Relaxed structures: Fm-3m MnO(100) on I41/amd ZrSiO4(110)

3 cells of MnO(100) on 2 of ZrSiO4(110), with [01-1] along [001]; the film is strained by −0.9% and −2.7% in the plane and +2.0% along its normal. The learned potential PET-MAD placed the film on the substrate, for up to three pairs of terminations. DFT then relaxed up to 6 Å on each side of the interface, with the rest of the substrate held and the rest of the film rigid, and the same atoms of each slab alone.

The interface (54 Mn, 118 O, 16 Si and 16 Zr atoms), relaxed in r2SCAN+rVV10:
204
Lattice="3.233 5.0422 0 -7.8639 5.0422 0 0 0 51.84" pbc="T T F"
O -1.353 1.093 6.809
O -0.949 3.938 6.795
O -3.668 6.136 6.809
O -3.264 8.98 6.795
Si -1.157 2.52 7.597
Si -3.473 7.562 7.597
Zr -5.092 5.04 7.84
Zr 0.456 5.04 7.84
O -2.511 2.237 8.54
O -4.826 7.279 8.54
O 0.185 2.816 8.554
O -2.131 7.858 8.554
O -3.645 4.628 9.249
O 1.903 4.628 9.249
O -6.543 5.46 9.24
O -0.994 5.46 9.24
Si -0.001 0.001 10.097
Zr -3.932 2.522 10.069
Zr 1.616 2.522 10.069
Si -2.317 5.043 10.097
O -0.136 1.362 10.957
O -2.176 3.679 10.952
O -2.451 6.404 10.957
O -4.491 8.722 10.952
O -5.228 6.406 11.549
O 0.321 6.406 11.549
O -4.95 3.677 11.551
O 0.598 3.677 11.551
Zr -1.158 2.521 12.417
Si -5.09 5.042 12.417
Si 0.459 5.042 12.417
Zr -3.473 7.563 12.417
O -6.394 4.604 13.278
O -0.846 4.604 13.278
O -3.785 5.481 13.278
O 1.763 5.481 13.278
O 0.312 2.083 13.891
O -2.628 2.959 13.891
O -2.003 7.125 13.891
O -4.943 8.002 13.891
Zr 0 0 14.752
Si -3.932 2.521 14.752
Si 1.616 2.521 14.752
Zr -2.315 5.042 14.752
O -4.078 3.889 15.614
O 1.471 3.889 15.614
O -6.101 6.195 15.614
O -0.553 6.195 15.614
O -1.012 1.153 16.226
O -1.304 3.889 16.226
O -3.327 6.195 16.226
O -3.619 8.932 16.226
Si -1.158 2.521 17.088
Zr -5.09 5.042 17.088
Zr 0.459 5.042 17.088
Si -3.473 7.563 17.088
O -2.462 2.083 17.949
O 0.147 2.959 17.949
O -4.777 7.125 17.949
O -2.169 8.002 17.949
O -3.62 4.604 18.562
O 1.929 4.604 18.562
O -6.56 5.481 18.562
O -1.011 5.481 18.562
Si 0 0 19.423
Zr -3.932 2.521 19.423
Zr 1.616 2.521 19.423
Si -2.315 5.042 19.423
O -0.143 1.364 20.282
O -2.169 3.672 20.289
O -2.461 6.412 20.289
O -4.487 8.718 20.278
O -4.939 3.698 20.889
O 0.62 3.653 20.929
O -5.248 6.429 20.924
O 0.311 6.384 20.89
Zr -1.152 2.48 21.764
Si 0.473 5.03 21.771
Si -5.104 5.053 21.768
Zr -3.478 7.604 21.761
O -6.403 4.598 22.614
O -0.86 4.594 22.616
O -3.773 5.488 22.615
O 1.768 5.485 22.626
O 0.247 2.083 23.307
O -2.602 2.855 23.256
O -2.034 7.227 23.261
O -4.878 8.004 23.292
Zr -2.318 5.04 23.977
Si -6.24 7.559 24.119
Zr -7.861 5.041 24.161
Si -0.7 7.558 24.168
O 1.416 3.946 24.837
O -6.013 6.116 24.804
O -3.759 3.91 25.02
O -0.869 6.16 25.014
O 0.007 0.031 26.235
Mn 1.083 4.589 26.848
Mn -5.62 5.476 26.795
Mn -3.099 3.755 27.136
O -1 4.133 27.099
O -3.552 5.904 27.087
Mn -1.426 6.334 27.148
O -2.486 1.63 27.209
Mn -0.441 2.088 27.156
Mn -4.106 7.963 27.184
O -2.105 8.427 27.204
O -6.192 7.532 27.255
O -0.489 1.987 29.334
O -3.119 3.712 29.341
Mn -0.973 4.126 29.3
Mn -3.651 5.796 29.316
Mn 0.617 6.624 29.346
O -4.135 7.947 29.343
Mn -2.014 8.368 29.336
O 1.149 4.546 29.375
O -5.781 5.384 29.399
O -1.518 6.218 29.35
Mn -6.246 7.497 29.357
Mn -4.625 10.001 29.494
Mn -0.539 1.981 31.607
Mn -3.157 3.648 31.579
O -1.044 4.065 31.584
Mn 1.058 4.484 31.603
Mn -5.765 5.333 31.599
O -3.656 5.752 31.581
Mn -1.54 6.174 31.578
O 0.584 6.592 31.596
O -6.281 7.43 31.622
Mn -4.157 7.83 31.616
O -2.048 8.266 31.608
O -4.669 9.954 31.62
O -0.572 1.912 33.844
O -3.194 3.593 33.844
Mn -1.075 4.013 33.844
O 1.044 4.433 33.844
O -5.815 5.274 33.844
Mn -3.696 5.694 33.844
O -1.577 6.114 33.844
Mn 0.542 6.534 33.844
Mn -6.317 7.374 33.844
O -4.198 7.795 33.844
Mn -2.079 8.215 33.844
Mn -4.701 9.896 33.844
Mn -0.605 1.861 36.086
Mn -3.226 3.541 36.086
O -1.108 3.962 36.086
Mn 1.011 4.382 36.086
Mn -5.848 5.222 36.086
O -3.729 5.642 36.086
Mn -1.61 6.063 36.086
O 0.509 6.483 36.086
O -6.35 7.323 36.086
Mn -4.231 7.743 36.086
O -2.112 8.163 36.086
O -4.734 9.844 36.086
O -0.638 1.809 38.328
O -3.259 3.49 38.328
Mn -1.141 3.91 38.328
O 0.978 4.33 38.328
O -5.881 5.171 38.328
Mn -3.762 5.591 38.328
O -1.643 6.011 38.328
Mn 0.476 6.431 38.328
Mn -6.383 7.272 38.328
O -4.264 7.692 38.328
Mn -2.145 8.112 38.328
Mn -4.767 9.793 38.328
Mn -0.671 1.758 40.57
Mn -3.292 3.439 40.57
O -1.174 3.859 40.57
Mn 0.945 4.279 40.57
Mn -5.914 5.119 40.57
O -3.795 5.54 40.57
Mn -1.676 5.96 40.57
O 0.443 6.38 40.57
O -6.416 7.22 40.57
Mn -4.297 7.64 40.57
O -2.178 8.061 40.57
O -4.8 9.741 40.57
O -0.704 1.706 42.812
O -3.325 3.387 42.812
Mn -1.206 3.807 42.812
O 0.912 4.228 42.812
O -5.947 5.068 42.812
Mn -3.828 5.488 42.812
O -1.709 5.908 42.812
Mn 0.41 6.328 42.812
Mn -6.449 7.169 42.812
O -4.33 7.589 42.812
Mn -2.211 8.009 42.812
Mn -4.833 9.69 42.812
Mn -0.737 1.655 45.054
Mn -3.358 3.336 45.054
O -1.239 3.756 45.054
Mn 0.879 4.176 45.054
Mn -5.98 5.016 45.054
O -3.861 5.437 45.054
Mn -1.742 5.857 45.054
O 0.377 6.277 45.054
O -6.482 7.117 45.054
Mn -4.363 7.538 45.054
O -2.244 7.958 45.054
O -4.866 9.639 45.054

The strained slab of Fm-3m MnO(100) alone (54 Mn and 54 O atoms), relaxed in r2SCAN+rVV10:
108
Lattice="3.233 5.0422 0 -7.8639 5.0422 0 0 0 32" pbc="T T F"
O -0.969 4.171 7.047
O -3.59 5.851 7.047
O 0.647 6.692 7.047
O -6.212 7.532 7.047
O -1.974 8.373 7.047
O -4.595 10.053 7.047
Mn -0.46 2.08 7.053
Mn -3.081 3.761 7.053
Mn 1.157 4.601 7.053
Mn -5.703 5.442 7.053
Mn -1.465 6.282 7.053
Mn -4.086 7.963 7.053
O -0.495 2.025 9.263
O -3.117 3.706 9.263
Mn -0.998 4.125 9.257
O 1.121 4.546 9.263
O -5.738 5.386 9.263
Mn -3.619 5.806 9.257
O -1.5 6.227 9.263
Mn 0.618 6.646 9.257
Mn -6.241 7.487 9.257
O -4.121 7.907 9.263
Mn -2.003 8.327 9.257
Mn -4.624 10.008 9.257
Mn -0.529 1.972 11.511
Mn -3.15 3.653 11.511
O -1.031 4.074 11.512
Mn 1.088 4.493 11.511
Mn -5.771 5.334 11.511
O -3.652 5.754 11.512
Mn -1.534 6.174 11.511
O 0.585 6.595 11.512
O -6.274 7.435 11.512
Mn -4.155 7.855 11.511
O -2.036 8.275 11.512
O -4.657 9.956 11.512
O -0.562 1.92 13.758
O -3.184 3.601 13.758
Mn -1.065 4.021 13.758
O 1.054 4.441 13.758
O -5.805 5.282 13.758
Mn -3.686 5.702 13.758
O -1.567 6.122 13.758
Mn 0.552 6.542 13.758
Mn -6.307 7.382 13.758
O -4.188 7.803 13.758
Mn -2.07 8.223 13.758
Mn -4.691 9.904 13.758
Mn -0.595 1.869 16
Mn -3.216 3.55 16
O -1.098 3.97 16
Mn 1.021 4.39 16
Mn -5.838 5.23 16
O -3.719 5.65 16
Mn -1.6 6.071 16
O 0.519 6.491 16
O -6.34 7.331 16
Mn -4.221 7.751 16
O -2.103 8.171 16
O -4.724 9.852 16
O -0.628 1.817 18.242
O -3.249 3.498 18.242
Mn -1.131 3.918 18.242
O 0.988 4.338 18.242
O -5.871 5.179 18.242
Mn -3.752 5.599 18.242
O -1.633 6.019 18.242
Mn 0.486 6.439 18.242
Mn -6.373 7.28 18.242
O -4.254 7.7 18.242
Mn -2.135 8.12 18.242
Mn -4.757 9.801 18.242
Mn -0.661 1.766 20.484
Mn -3.282 3.447 20.484
O -1.164 3.867 20.484
Mn 0.955 4.287 20.484
Mn -5.904 5.127 20.484
O -3.785 5.547 20.484
Mn -1.666 5.968 20.484
O 0.453 6.388 20.484
O -6.406 7.228 20.484
Mn -4.287 7.648 20.484
O -2.168 8.069 20.484
O -4.79 9.749 20.484
O -0.694 1.714 22.726
O -3.315 3.395 22.726
Mn -1.196 3.815 22.726
O 0.922 4.236 22.726
O -5.937 5.076 22.726
Mn -3.818 5.496 22.726
O -1.699 5.916 22.726
Mn 0.42 6.336 22.726
Mn -6.439 7.177 22.726
O -4.32 7.597 22.726
Mn -2.201 8.017 22.726
Mn -4.823 9.698 22.726
Mn -0.727 1.663 24.968
Mn -3.348 3.344 24.968
O -1.229 3.764 24.968
Mn 0.889 4.184 24.968
Mn -5.97 5.024 24.968
O -3.851 5.445 24.968
Mn -1.732 5.865 24.968
O 0.387 6.285 24.968
O -6.472 7.125 24.968
Mn -4.353 7.546 24.968
O -2.234 7.966 24.968
O -4.856 9.646 24.968
